Relaxed structures from a DFT study of B on Si's site at the Frank partial of interstitial type in Si (Fd-3m)

They can include metastable forms and reference structures, such as a clean host or a free molecule. Learned potentials proposed many of the starting structures, and made any amorphous part.

The defect in the dipole's cell (BSi623, net moment 0.7 μB), relaxed in r2SCAN:
624
Lattice="20.0514 -20.3168 -0.0005 20.2121 20.3168 -0.0013 0 0 15.3992" pbc="T T T"
Si 25.36 -12.385 0.022
Si 18.646 -9.765 0.019
Si 14.115 -9.171 0.004
Si 20.895 -9.011 0.04
Si 14.134 -6.778 0.043
Si 25.562 6.785 0.041
Si 18.796 9.024 0.039
Si 25.579 9.178 0.002
Si 21.045 9.771 0.017
Si 14.335 12.404 0.02
Si 16.61 12.981 -0.002
Si 25.378 -10.039 0.059
Si 27.664 -9.505 0.103
Si 27.666 -7.118 0.119
Si 20.923 -6.659 0.08
Si 29.934 -6.529 0.13
Si 23.203 -5.968 0.101
Si 16.368 -5.901 0.067
Si 23.248 -3.591 0.14
Si 16.382 -3.52 0.118
Si 11.798 -2.816 0.12
Si 18.66 -2.738 0.129
Si 21.036 2.751 0.128
Si 27.901 2.822 0.12
Si 23.315 3.531 0.117
Si 16.451 3.606 0.14
Si 23.327 5.912 0.066
Si 16.493 5.983 0.1
Si 9.775 6.567 0.132
Si 18.772 6.672 0.079
Si 12.041 7.149 0.119
Si 12.037 9.534 0.103
Si 14.323 10.06 0.057
Si 29.965 -4.125 0.175
Si 25.535 -2.88 0.167
Si 18.711 -0.365 0.192
Si 20.987 0.378 0.192
Si 14.164 2.897 0.168
Si 9.757 4.167 0.177
Si 25.535 -0.459 0.276
Si 14.174 0.474 0.28
Si 11.913 -0.296 0.425
Si 27.802 0.308 0.426
Si 8.293 -1.342 1.47
Si 31.421 1.351 1.475
Si 6.005 -1.136 1.596
B 33.718 -1.097 1.646
Si 33.681 0.888 1.602
Si 35.559 -1.827 1.725
Si 5.952 1.127 1.658
Si 3.842 1.958 1.739
Si 37.8 1.967 1.731
Si 22.078 18.347 1.73
Si 19.93 19.157 1.746
Si 19.738 -19.148 1.751
Si 17.56 -16.008 1.835
Si 6.383 -4.77 1.839
Si 8.501 -3.638 1.838
Si 31.203 3.64 1.835
Si 33.305 4.779 1.838
Si 22.127 16.007 1.833
Si 24.117 -16.058 1.87
Si 19.753 -15.207 1.855
Si 13.081 -13.213 1.868
Si 26.442 -13.246 1.946
Si 19.752 -12.876 1.898
Si 15.262 -12.238 1.887
Si 21.987 -12.143 1.92
Si 15.273 -9.88 1.925
Si 10.809 -9.582 1.891
Si 17.5 -9.021 1.947
Si 10.856 -7.201 1.888
Si 33.336 -4.744 1.893
Si 35.606 -4.164 1.86
Si 6.362 4.744 1.899
Si 28.84 7.206 1.887
Si 22.193 9.031 1.945
Si 28.886 9.586 1.89
Si 24.422 9.887 1.924
Si 17.701 12.162 1.918
Si 24.429 12.244 1.885
Si 19.938 12.884 1.895
Si 26.612 13.22 1.865
Si 13.257 13.254 1.946
Si 19.931 15.214 1.851
Si 28.741 -10.43 2.031
Si 22.011 -9.807 1.962
Si 24.288 -9.176 1.986
Si 31.003 -7.477 2.04
Si 24.313 -6.813 2.022
Si 17.519 -6.659 1.988
Si 26.594 -6.189 2.047
Si 12.977 -6.037 1.971
Si 19.781 -5.882 2.007
Si 12.967 -3.599 2.035
Si 19.815 -3.517 2.049
Si 24.47 2.749 2.049
Si 19.883 3.531 2.049
Si 26.73 3.606 2.033
Si 19.914 5.895 2.007
Si 26.719 6.044 1.97
Si 13.107 6.212 2.048
Si 22.177 6.669 1.987
Si 15.387 6.83 2.022
Si 8.695 7.504 2.042
Si 15.409 9.194 1.986
Si 17.683 9.825 1.961
Si 10.956 10.456 2.031
Si 26.633 -3.783 2.082
Si 28.911 -3.129 2.131
Si 22.103 -2.786 2.067
Si 15.227 -2.738 2.05
Si 22.131 -0.409 2.123
Si 17.57 0.422 2.124
Si 17.594 2.799 2.068
Si 10.791 3.158 2.137
Si 13.07 3.803 2.084
Si 15.303 -0.341 2.177
Si 24.399 0.353 2.173
Si 28.841 -0.696 2.429
Si 10.875 0.717 2.425
Si 32.691 -1.527 3.336
Si 8.823 -0.072 3.332
Si 30.909 0.054 3.322
Si 5.027 -1.927 3.544
Si 34.627 1.883 3.496
Si 2.871 -1.159 3.645
Si 36.777 -1.157 3.602
Si 36.793 1.158 3.648
Si 7.153 1.597 3.577
Si 20.755 -18.343 3.678
Si 2.841 1.156 3.663
Si 34.502 4.179 3.737
Si 18.877 18.354 3.652
Si 20.831 -16 3.775
Si 16.453 -15.251 3.761
Si 23.048 -15.259 3.798
Si 16.424 -12.925 3.807
Si 23.08 -12.943 3.842
Si 18.637 -12.108 3.826
Si 11.955 -10.24 3.818
Si 9.707 -6.546 3.803
Si 5.179 -4.217 3.754
Si 9.726 -4.154 3.787
Si 32.29 -3.795 3.784
Si 7.443 3.884 3.821
Si 29.973 4.156 3.781
Si 29.988 6.547 3.801
Si 32.122 7.711 3.795
Si 27.74 10.245 3.816
Si 21.049 12.112 3.824
Si 27.784 12.61 3.795
Si 23.262 12.919 3.806
Si 16.61 12.981 3.832
Si 23.223 15.241 3.764
Si 16.626 15.301 3.774
Si 18.852 16.013 3.767
Si 25.361 -12.383 3.871
Si 25.38 -10.037 3.909
Si 18.646 -9.765 3.868
Si 14.115 -9.171 3.853
Si 20.896 -9.011 3.889
Si 14.134 -6.778 3.892
Si 20.923 -6.659 3.929
Si 23.203 -5.967 3.949
Si 16.368 -5.901 3.917
Si 23.327 5.911 3.916
Si 18.772 6.672 3.929
Si 25.562 6.785 3.891
Si 18.796 9.024 3.888
Si 25.579 9.178 3.852
Si 21.045 9.771 3.867
Si 14.324 10.059 3.91
Si 14.336 12.402 3.87
Si 27.667 -9.5 3.952
Si 27.671 -7.112 3.968
Si 29.94 -6.519 3.979
Si 29.973 -4.111 4.018
Si 23.248 -3.591 3.989
Si 16.382 -3.52 3.968
Si 25.535 -2.88 4.015
Si 11.798 -2.816 3.97
Si 18.661 -2.738 3.978
Si 18.712 -0.365 4.042
Si 20.988 0.378 4.041
Si 21.036 2.751 3.978
Si 27.899 2.826 3.968
Si 14.164 2.896 4.018
Si 23.315 3.531 3.967
Si 16.451 3.606 3.99
Si 9.757 4.167 4.027
Si 16.494 5.982 3.95
Si 9.775 6.567 3.982
Si 12.041 7.149 3.969
Si 12.037 9.534 3.952
Si 25.528 -0.458 4.126
Si 14.174 0.474 4.13
Si 11.913 -0.296 4.275
Si 27.788 0.311 4.273
Si 8.295 -1.342 5.32
Si 31.4 1.332 5.312
Si 6.006 -1.136 5.446
Si 33.721 -1.133 5.415
Si 33.688 1.133 5.437
Si 5.952 1.127 5.508
Si 19.739 -19.149 5.597
Si 35.841 -1.929 5.575
Si 3.842 1.958 5.587
Si 37.805 1.975 5.575
Si 22.059 18.35 5.571
Si 19.903 19.155 5.576
Si 24.117 -16.058 5.72
Si 17.556 -16.001 5.682
Si 19.751 -15.205 5.703
Si 13.083 -13.228 5.712
Si 19.752 -12.874 5.747
Si 15.262 -12.241 5.735
Si 10.808 -9.582 5.741
Si 10.856 -7.201 5.738
Si 6.383 -4.77 5.689
Si 33.333 -4.704 5.723
Si 35.633 -4.232 5.714
Si 8.502 -3.639 5.688
Si 31.191 3.63 5.682
Si 6.362 4.744 5.749
Si 33.311 4.759 5.675
Si 28.841 7.205 5.735
Si 28.886 9.585 5.74
Si 24.429 12.244 5.735
Si 19.937 12.886 5.744
Si 26.613 13.22 5.715
Si 19.93 15.217 5.697
Si 22.125 16.009 5.68
Si 26.443 -13.246 5.795
Si 21.987 -12.142 5.769
Si 15.273 -9.882 5.774
Si 22.011 -9.807 5.811
Si 24.287 -9.176 5.835
Si 17.5 -9.022 5.796
Si 17.519 -6.659 5.838
Si 12.977 -6.037 5.821
Si 26.718 6.044 5.82
Si 22.177 6.669 5.837
Si 22.193 9.031 5.795
Si 15.409 9.194 5.836
Si 17.682 9.828 5.807
Si 24.422 9.887 5.774
Si 17.699 12.166 5.76
Si 13.257 13.281 5.787
Si 28.743 -10.428 5.88
Si 31.006 -7.474 5.887
Si 24.312 -6.813 5.871
Si 26.593 -6.19 5.896
Si 19.781 -5.882 5.857
Si 26.633 -3.783 5.93
Si 12.967 -3.599 5.885
Si 19.814 -3.518 5.899
Si 22.103 -2.786 5.917
Si 15.227 -2.738 5.9
Si 24.47 2.749 5.899
Si 17.595 2.8 5.918
Si 19.883 3.53 5.899
Si 26.731 3.607 5.883
Si 13.069 3.803 5.934
Si 19.914 5.895 5.857
Si 13.106 6.212 5.897
Si 15.387 6.83 5.872
Si 8.696 7.506 5.891
Si 10.958 10.459 5.879
Si 28.912 -3.133 5.979
Si 22.129 -0.409 5.974
Si 15.304 -0.341 6.027
Si 17.571 0.422 5.974
Si 24.396 0.353 6.025
Si 10.79 3.158 5.987
Si 28.82 -0.699 6.275
Si 10.874 0.717 6.275
Si 8.821 -0.072 7.183
Si 30.872 0.081 7.185
Si 5.02 -1.927 7.389
Si 32.547 -1.583 7.379
Si 7.152 1.597 7.428
Si 34.65 1.923 7.39
Si 20.755 -18.345 7.525
Si 2.861 -1.159 7.487
Si 36.832 -1.142 7.508
Si 2.841 1.155 7.512
Si 36.808 1.171 7.497
Si 18.918 18.354 7.523
Si 20.828 -16.002 7.623
Si 23.045 -15.261 7.647
Si 16.462 -15.237 7.614
Si 5.178 -4.216 7.602
Si 9.726 -4.154 7.638
Si 29.971 4.154 7.632
Si 34.506 4.216 7.599
Si 29.989 6.546 7.65
Si 32.125 7.705 7.641
Si 27.784 12.61 7.645
Si 23.221 15.243 7.612
Si 16.642 15.276 7.641
Si 18.86 16.012 7.62
Si 16.428 -12.914 7.657
Si 23.077 -12.947 7.691
Si 25.358 -12.388 7.721
Si 18.641 -12.103 7.676
Si 11.957 -10.245 7.665
Si 18.648 -9.761 7.718
Si 14.116 -9.172 7.702
Si 20.897 -9.009 7.739
Si 14.134 -6.779 7.742
Si 9.707 -6.546 7.653
Si 32.256 -3.866 7.658
Si 7.443 3.883 7.671
Si 25.563 6.785 7.742
Si 18.795 9.026 7.736
Si 25.579 9.178 7.702
Si 21.045 9.772 7.716
Si 27.741 10.244 7.666
Si 21.048 12.113 7.673
Si 14.334 12.412 7.715
Si 23.261 12.921 7.655
Si 16.616 12.963 7.688
Si 25.374 -10.043 7.758
Si 27.66 -9.511 7.802
Si 27.657 -7.127 7.818
Si 20.924 -6.658 7.778
Si 29.923 -6.542 7.828
Si 23.203 -5.967 7.799
Si 16.368 -5.902 7.767
Si 23.248 -3.591 7.839
Si 16.382 -3.521 7.818
Si 11.798 -2.817 7.82
Si 18.661 -2.738 7.828
Si 21.036 2.752 7.828
Si 27.897 2.824 7.819
Si 23.315 3.531 7.817
Si 16.451 3.606 7.84
Si 23.328 5.912 7.766
Si 16.493 5.983 7.8
Si 9.775 6.567 7.831
Si 18.772 6.674 7.777
Si 12.04 7.149 7.818
Si 12.037 9.534 7.801
Si 14.322 10.066 7.756
Si 29.941 -4.143 7.872
Si 25.535 -2.881 7.865
Si 18.712 -0.366 7.892
Si 20.988 0.379 7.892
Si 14.164 2.896 7.868
Si 9.756 4.167 7.877
Si 25.524 -0.46 7.979
Si 14.174 0.474 7.979
Si 11.913 -0.297 8.125
Si 27.784 0.308 8.128
Si 8.285 -1.343 9.169
Si 31.389 1.344 9.178
Si 5.995 -1.136 9.296
Si 33.722 -1.123 9.348
Si 33.676 1.14 9.299
Si 19.746 -19.147 9.45
Si 35.836 -1.944 9.434
Si 5.95 1.127 9.358
Si 3.84 1.956 9.438
Si 37.813 1.98 9.43
Si 22.079 18.349 9.429
Si 19.93 19.159 9.446
Si 17.558 -15.996 9.535
Si 6.381 -4.769 9.538
Si 8.5 -3.638 9.538
Si 31.189 3.642 9.538
Si 33.308 4.772 9.537
Si 22.129 16.008 9.532
Si 24.114 -16.06 9.57
Si 19.754 -15.205 9.554
Si 13.081 -13.218 9.567
Si 26.441 -13.248 9.645
Si 19.753 -12.873 9.597
Si 15.263 -12.238 9.587
Si 21.987 -12.143 9.619
Si 15.273 -9.88 9.625
Si 10.811 -9.587 9.591
Si 17.501 -9.021 9.646
Si 10.857 -7.204 9.588
Si 33.33 -4.724 9.592
Si 35.629 -4.245 9.564
Si 6.36 4.742 9.599
Si 28.843 7.202 9.587
Si 22.192 9.032 9.645
Si 28.888 9.583 9.59
Si 24.421 9.888 9.623
Si 17.703 12.158 9.618
Si 24.427 12.246 9.585
Si 19.939 12.885 9.595
Si 26.611 13.221 9.564
Si 13.254 13.266 9.643
Si 19.934 15.216 9.55
Si 28.74 -10.433 9.73
Si 22.01 -9.807 9.661
Si 24.286 -9.178 9.686
Si 31.001 -7.482 9.738
Si 24.309 -6.814 9.721
Si 17.519 -6.658 9.688
Si 26.59 -6.194 9.746
Si 12.978 -6.038 9.67
Si 19.782 -5.881 9.707
Si 12.967 -3.6 9.735
Si 19.815 -3.517 9.749
Si 15.227 -2.738 9.75
Si 24.47 2.749 9.75
Si 19.882 3.532 9.749
Si 26.731 3.605 9.736
Si 19.913 5.897 9.707
Si 26.72 6.043 9.67
Si 13.106 6.213 9.747
Si 22.177 6.67 9.687
Si 15.386 6.833 9.721
Si 8.694 7.503 9.741
Si 15.407 9.199 9.685
Si 17.684 9.823 9.66
Si 10.956 10.453 9.73
Si 26.628 -3.787 9.782
Si 28.907 -3.142 9.834
Si 22.104 -2.786 9.768
Si 22.129 -0.409 9.826
Si 17.57 0.422 9.824
Si 17.595 2.799 9.768
Si 10.79 3.158 9.836
Si 13.069 3.804 9.783
Si 15.303 -0.341 9.877
Si 24.398 0.353 9.879
Si 28.823 -0.707 10.127
Si 10.874 0.717 10.123
Si 8.821 -0.073 11.03
Si 30.871 0.082 11.049
Si 5.019 -1.926 11.246
Si 34.65 1.925 11.249
Si 32.544 -1.581 11.308
Si 36.808 1.171 11.343
Si 7.152 1.596 11.277
Si 20.754 -18.345 11.382
Si 2.861 -1.159 11.352
Si 36.831 -1.142 11.359
Si 2.84 1.155 11.365
Si 18.918 18.354 11.377
Si 20.827 -16.002 11.476
Si 23.044 -15.261 11.498
Si 16.461 -15.236 11.467
Si 16.428 -12.913 11.509
Si 23.077 -12.947 11.542
Si 18.641 -12.103 11.526
Si 11.957 -10.245 11.519
Si 9.708 -6.546 11.501
Si 5.178 -4.216 11.454
Si 9.726 -4.154 11.486
Si 32.255 -3.869 11.52
Si 7.443 3.883 11.52
Si 29.971 4.155 11.49
Si 34.506 4.216 11.456
Si 29.99 6.546 11.504
Si 32.126 7.704 11.499
Si 27.741 10.244 11.515
Si 21.048 12.113 11.525
Si 27.784 12.61 11.493
Si 23.261 12.921 11.507
Si 16.615 12.963 11.541
Si 23.222 15.243 11.465
Si 16.642 15.276 11.495
Si 18.86 16.012 11.471
Si 25.357 -12.388 11.571
Si 25.373 -10.044 11.609
Si 18.648 -9.761 11.568
Si 14.116 -9.173 11.554
Si 20.897 -9.009 11.589
Si 14.134 -6.779 11.592
Si 20.923 -6.658 11.629
Si 23.203 -5.967 11.65
Si 16.368 -5.902 11.617
Si 23.327 5.912 11.616
Si 16.493 5.983 11.649
Si 18.772 6.674 11.629
Si 25.563 6.785 11.591
Si 18.795 9.026 11.59
Si 25.579 9.178 11.551
Si 21.045 9.772 11.567
Si 14.321 10.065 11.609
Si 14.334 12.411 11.573
Si 27.659 -9.512 11.652
Si 27.656 -7.128 11.668
Si 29.922 -6.546 11.679
Si 29.941 -4.148 11.725
Si 23.248 -3.591 11.69
Si 16.382 -3.521 11.668
Si 25.535 -2.881 11.718
Si 11.798 -2.817 11.669
Si 18.661 -2.739 11.678
Si 18.711 -0.366 11.742
Si 20.987 0.379 11.742
Si 21.036 2.752 11.678
Si 27.9 2.821 11.671
Si 14.164 2.897 11.717
Si 23.315 3.531 11.667
Si 16.451 3.606 11.689
Si 9.756 4.167 11.727
Si 9.775 6.566 11.681
Si 12.04 7.149 11.669
Si 12.037 9.533 11.652
Si 25.531 -0.46 11.832
Si 14.173 0.474 11.829
Si 11.912 -0.296 11.974
Si 27.798 0.301 11.987
Si 8.294 -1.343 13.018
Si 31.398 1.333 13.049
Si 6.006 -1.136 13.145
Si 5.952 1.127 13.208
Si 33.687 1.137 13.161
Si 19.737 -19.148 13.303
Si 35.838 -1.929 13.291
Si 33.715 -1.126 13.281
Si 3.842 1.958 13.289
Si 37.803 1.977 13.283
Si 22.059 18.35 13.289
Si 19.903 19.156 13.315
Si 24.116 -16.059 13.42
Si 17.555 -16 13.388
Si 19.75 -15.206 13.405
Si 13.084 -13.228 13.422
Si 19.752 -12.874 13.448
Si 15.262 -12.241 13.439
Si 10.809 -9.582 13.44
Si 10.856 -7.201 13.437
Si 6.383 -4.77 13.388
Si 35.631 -4.233 13.415
Si 8.501 -3.639 13.387
Si 31.191 3.632 13.393
Si 6.362 4.743 13.448
Si 33.311 4.759 13.398
Si 28.841 7.205 13.437
Si 28.887 9.585 13.44
Si 24.429 12.245 13.435
Si 19.937 12.886 13.446
Si 26.612 13.22 13.414
Si 19.931 15.217 13.404
Si 22.125 16.009 13.384
Si 26.442 -13.246 13.495
Si 21.987 -12.143 13.47
Si 15.273 -9.882 13.476
Si 22.01 -9.807 13.511
Si 24.286 -9.178 13.536
Si 17.5 -9.022 13.497
Si 17.519 -6.659 13.538
Si 12.977 -6.037 13.52
Si 33.332 -4.709 13.457
Si 26.719 6.043 13.519
Si 22.177 6.669 13.537
Si 22.193 9.031 13.495
Si 15.409 9.194 13.534
Si 17.682 9.828 13.513
Si 24.422 9.887 13.473
Si 17.699 12.166 13.475
Si 13.255 13.277 13.499
Si 28.742 -10.43 13.581
Si 31.004 -7.478 13.59
Si 24.311 -6.814 13.572
Si 26.591 -6.193 13.597
Si 19.781 -5.882 13.557
Si 26.631 -3.786 13.633
Si 12.967 -3.599 13.584
Si 19.814 -3.518 13.599
Si 22.103 -2.786 13.618
Si 15.227 -2.738 13.599
Si 24.47 2.749 13.599
Si 17.594 2.8 13.617
Si 19.882 3.531 13.599
Si 26.732 3.605 13.585
Si 13.069 3.804 13.633
Si 19.914 5.895 13.557
Si 13.106 6.213 13.597
Si 15.387 6.83 13.571
Si 8.695 7.504 13.591
Si 10.958 10.456 13.581
Si 28.911 -3.142 13.686
Si 22.129 -0.409 13.674
Si 15.303 -0.341 13.726
Si 17.57 0.422 13.674
Si 24.397 0.353 13.727
Si 10.79 3.158 13.686
Si 28.856 -0.711 13.986
Si 10.875 0.717 13.974
Si 8.822 -0.072 14.881
Si 30.923 0.044 14.922
Si 5.027 -1.927 15.092
Si 7.153 1.596 15.127
Si 34.621 1.881 15.149
Si 20.754 -18.343 15.23
Si 2.871 -1.159 15.195
Si 2.84 1.156 15.214
Si 36.794 1.161 15.191
Si 18.879 18.354 15.249
Si 20.83 -16.001 15.324
Si 16.451 -15.252 15.32
Si 23.047 -15.259 15.347
Si 5.179 -4.217 15.303
Si 9.726 -4.154 15.336
Si 36.781 -1.154 15.256
Si 29.97 4.157 15.339
Si 34.499 4.18 15.32
Si 32.122 7.71 15.345
Si 27.784 12.61 15.344
Si 23.222 15.241 15.314
Si 18.854 16.013 15.324
Si 16.423 -12.925 15.359
Si 23.079 -12.945 15.392
Si 18.636 -12.108 15.377
Si 11.955 -10.241 15.366
Si 9.707 -6.546 15.352
Si 32.283 -3.824 15.387
Si 32.69 -1.533 15.35
Si 7.443 3.884 15.37
Si 29.987 6.548 15.352
Si 27.74 10.245 15.365
Si 21.049 12.112 15.374
Si 23.262 12.919 15.355
Si 16.629 15.3 15.359
